Relaxed structures from a DFT study of atomic P adsorbed on Si-terminated hexagonal MoSi2(10-11)

They can include metastable forms and reference structures, such as a clean host or a free molecule. Learned potentials proposed many of the starting structures, and made any amorphous part.

A slab (Mo18PSi42), relaxed in rev-vdW-DF2 with the first 27 atoms held:
61
Lattice="10.3614 0 0 -1.1248 10.3002 0 0 0 20" pbc="T T F"
Si 4.466 0.665 6
Si 9.451 2.389 6.018
Si 7.545 4.098 6
Si 2.169 5.822 6.018
Si 0.262 7.532 6
Si 5.248 9.255 6.018
Si 1.502 1.751 6.596
Si 4.58 5.184 6.596
Si 7.659 8.617 6.596
Si 7.383 1.099 7.139
Mo 5.476 2.832 7.148
Si 0.1 4.532 7.139
Mo 8.555 6.265 7.148
Si 3.179 7.965 7.139
Mo 1.273 9.699 7.148
Mo 9.818 0.487 7.717
Mo 2.536 3.92 7.717
Mo 5.614 7.354 7.717
Si 3.408 1.566 8.296
Mo 8.417 3.292 8.287
Si 6.487 4.999 8.296
Mo 1.134 6.726 8.287
Si -0.796 8.433 8.296
Mo 4.213 10.159 8.287
Si 0.491 2.657 8.839
Si 3.57 6.09 8.839
Si 6.649 9.524 8.839
Si 1.392 0.368 9.367
Si 6.355 2.119 9.431
Si 4.468 3.804 9.387
Si 9.448 5.529 9.43
Si 7.568 7.225 9.355
Si 2.147 8.971 9.425
Si 8.754 1.482 10.079
Si 1.482 4.907 10.07
Si 4.538 8.335 10.057
Mo 2.35 2.55 10.475
Mo 5.425 6.002 10.488
Mo 8.485 9.425 10.507
Si 4.276 0.824 10.616
Si 7.36 4.262 10.608
Si 0.075 7.704 10.597
Mo 6.71 0.177 11.096
Mo 9.792 3.615 11.169
Mo 2.516 7.031 11.181
Mo 5.271 3.058 11.64
Mo 8.355 6.469 11.616
Mo 1.054 9.926 11.608
Si 6.495 8.093 11.7
Si 0.355 1.301 11.77
Si 3.354 4.658 11.812
Si 0.395 5.827 12.236
Si 3.382 9.215 12.24
Si 7.671 2.383 12.267
Si 3.211 1.742 12.838
Si 1.475 3.434 12.849
Si 6.323 5.186 12.846
Si 4.492 6.797 12.848
Si 9.401 8.604 12.842
Si 8.752 0.091 12.864
P 5.356 9.163 13.464

A slab (Mo18PSi42), relaxed in rev-vdW-DF2 with the first 27 atoms held:
61
Lattice="10.3614 0 0 -1.1248 10.3002 0 0 0 20" pbc="T T F"
Si 4.466 0.665 6
Si 9.451 2.389 6.018
Si 7.545 4.098 6
Si 2.169 5.822 6.018
Si 0.262 7.532 6
Si 5.248 9.255 6.018
Si 1.502 1.751 6.596
Si 4.58 5.184 6.596
Si 7.659 8.617 6.596
Si 7.383 1.099 7.139
Mo 5.476 2.832 7.148
Si 0.1 4.532 7.139
Mo 8.555 6.265 7.148
Si 3.179 7.965 7.139
Mo 1.273 9.699 7.148
Mo 9.818 0.487 7.717
Mo 2.536 3.92 7.717
Mo 5.614 7.354 7.717
Si 3.408 1.566 8.296
Mo 8.417 3.292 8.287
Si 6.487 4.999 8.296
Mo 1.134 6.726 8.287
Si -0.796 8.433 8.296
Mo 4.213 10.159 8.287
Si 0.491 2.657 8.839
Si 3.57 6.09 8.839
Si 6.649 9.524 8.839
Si 1.39 0.372 9.373
Si 6.367 2.096 9.427
Si 4.471 3.805 9.367
Si 9.438 5.54 9.435
Si 7.529 7.232 9.355
Si 2.157 8.975 9.424
Si 8.777 1.463 10.084
Si 1.487 4.913 10.063
Si 4.569 8.352 10.081
Mo 2.337 2.563 10.479
Mo 5.427 5.99 10.473
Mo 8.511 9.389 10.515
Si 4.281 0.843 10.585
Si 7.351 4.27 10.579
Si 0.063 7.669 10.608
Mo 2.512 7.077 11.141
Mo 6.718 0.198 11.189
Mo 9.782 3.624 11.167
Mo 5.256 3.055 11.603
Mo 8.292 6.463 11.632
Mo 1.067 9.935 11.6
Si 0.31 1.288 11.846
Si 3.389 4.72 11.849
Si 6.443 8.137 11.852
Si 7.674 2.436 12.227
Si 3.462 9.275 12.229
Si 0.434 5.832 12.34
Si 8.751 0.009 12.83
Si 3.231 1.744 12.818
Si 1.494 3.462 12.844
Si 6.223 5.16 12.84
Si 4.543 6.888 12.824
Si -0.859 8.805 12.933
P 9.383 6.72 13.87

A slab (Mo18PSi42), relaxed in rev-vdW-DF2 with the first 27 atoms held:
61
Lattice="10.3614 0 0 -1.1248 10.3002 0 0 0 20" pbc="T T F"
Si 4.466 0.665 6
Si 9.451 2.389 6.018
Si 7.545 4.098 6
Si 2.169 5.822 6.018
Si 0.262 7.532 6
Si 5.248 9.255 6.018
Si 1.502 1.751 6.596
Si 4.58 5.184 6.596
Si 7.659 8.617 6.596
Si 7.383 1.099 7.139
Mo 5.476 2.832 7.148
Si 0.1 4.532 7.139
Mo 8.555 6.265 7.148
Si 3.179 7.965 7.139
Mo 1.273 9.699 7.148
Mo 9.818 0.487 7.717
Mo 2.536 3.92 7.717
Mo 5.614 7.354 7.717
Si 3.408 1.566 8.296
Mo 8.417 3.292 8.287
Si 6.487 4.999 8.296
Mo 1.134 6.726 8.287
Si -0.796 8.433 8.296
Mo 4.213 10.159 8.287
Si 0.491 2.657 8.839
Si 3.57 6.09 8.839
Si 6.649 9.524 8.839
Si 1.395 0.357 9.379
Si 6.372 2.118 9.423
Si 4.473 3.803 9.377
Si 9.443 5.53 9.43
Si 7.538 7.241 9.378
Si 2.172 8.949 9.454
Si 8.789 1.488 10.069
Si 1.504 4.899 10.075
Si 4.556 8.361 10.152
Si 4.269 0.797 10.519
Mo 2.368 2.531 10.487
Mo 5.411 5.978 10.474
Mo 8.505 9.43 10.481
Si 7.361 4.27 10.581
Si 0.044 7.7 10.564
Mo 6.75 0.225 11.14
Mo 9.809 3.616 11.189
Mo 2.469 7.029 11.197
Mo 5.282 3.037 11.615
Mo 8.312 6.478 11.616
Mo 1.09 9.901 11.665
Si 0.326 1.248 11.816
Si 3.431 4.719 11.854
Si 6.437 8.16 11.906
Si 7.706 2.446 12.24
Si 0.333 5.825 12.188
Si 3.677 10.058 12.649
Si 8.777 0.037 12.841
Si 3.184 1.752 12.83
Si 1.521 3.483 12.828
Si 6.296 5.145 12.808
Si 9.33 8.598 12.814
Si 4.596 6.918 12.881
P 2.358 8.358 13.317
